Relaxed surfaces of CsBi3Hf11 (C2/m)

Miller indices refer to the conventional cell with roughly a = 10.9 Å, b = 6.3 Å, c = 22.8 Å, beta = 94.6°. A slab's termination, or an adsorbate's site, needn't be the most stable one. Unless it was free, the lattice is the bulk crystal's, which may come from another functional.

A (20-1) slab (18 Bi, 6 Cs and 66 Hf atoms), relaxed in r2SCAN+rVV10:
90
Lattice="6.3344 0 0 -3.1672 22.9063 0 0 0 32.181" pbc="T T F"
Cs 0 11.517 8.398
Hf 1.71 4.671 8.45
Hf 4.624 4.671 8.45
Bi 0 7.417 8.591
Hf 3.167 7.322 8.935
Hf -1.705 22.736 9.099
Hf 1.705 22.736 9.099
Bi 0 15.428 9.3
Hf 3.167 2.295 9.644
Hf 0 2.46 9.639
Hf -1.535 17.934 9.936
Hf 1.535 17.934 9.936
Bi 3.167 10.016 10.199
Hf 3.167 20.426 10.382
Hf 0 20.484 10.414
Bi 3.167 15.435 10.599
Hf 0 5.207 10.9
Hf 3.167 5.1 11.008
Hf 1.626 7.762 11.503
Hf 4.708 7.762 11.503
Hf 0 0.219 11.796
Hf 3.167 0.172 11.85
Bi 0 10.35 12.019
Hf 1.562 2.826 12.302
Hf 4.772 2.826 12.302
Hf 3.167 18.085 12.512
Bi 0 18.04 12.576
Hf -1.604 20.738 13.046
Hf 1.604 20.738 13.046
Cs 0 14.388 13.058
Cs 3.167 12.032 13.572
Hf 1.558 5.612 13.718
Hf 4.776 5.612 13.718
Bi 3.167 8.34 14.198
Hf 0 8.251 14.26
Hf 1.575 0.616 14.479
Hf 4.76 0.616 14.479
Bi 3.167 15.989 14.802
Hf 0 3.261 14.987
Hf 3.167 3.311 14.962
Hf -1.553 18.56 15.269
Hf 1.553 18.56 15.269
Bi 0 10.994 15.65
Hf 0 21.216 15.781
Hf 3.167 21.181 15.778
Hf 0 6.007 16.4
Hf 3.167 6.041 16.403
Bi 0 16.228 16.531
Hf 1.553 8.663 16.912
Hf 4.781 8.663 16.912
Hf 0 1.005 17.219
Hf 3.167 1.056 17.194
Bi 3.167 11.234 17.379
Hf 1.592 3.7 17.702
Hf 4.742 3.7 17.702
Hf 0 18.972 17.921
Bi 3.167 18.883 17.983
Hf -1.558 21.611 18.463
Hf 1.558 21.611 18.463
Cs 3.167 15.191 18.609
Hf 1.604 6.485 19.135
Hf 4.73 6.485 19.135
Cs 0 12.835 19.123
Bi 0 9.183 19.605
Hf 3.167 9.138 19.669
Hf 1.605 1.49 19.879
Hf 4.73 1.49 19.879
Bi 0 16.873 20.162
Hf 0 4.145 20.332
Hf 3.167 4.098 20.385
Hf -1.626 19.461 20.678
Hf 1.626 19.461 20.678
Hf 3.167 22.123 21.173
Hf 0 22.016 21.281
Bi 3.167 11.787 21.582
Hf 0 6.738 21.767
Hf 3.167 6.797 21.8
Bi 3.167 17.207 21.982
Hf 1.535 9.289 22.245
Hf 4.8 9.289 22.245
Hf 3.167 1.856 22.542
Hf 0 2.021 22.537
Bi 0 11.795 22.881
Hf 1.705 4.487 23.082
Hf 4.629 4.487 23.082
Hf 3.167 19.901 23.246
Bi 0 19.806 23.59
Hf -1.71 22.551 23.731
Hf 1.71 22.551 23.731
Cs 0 15.706 23.783
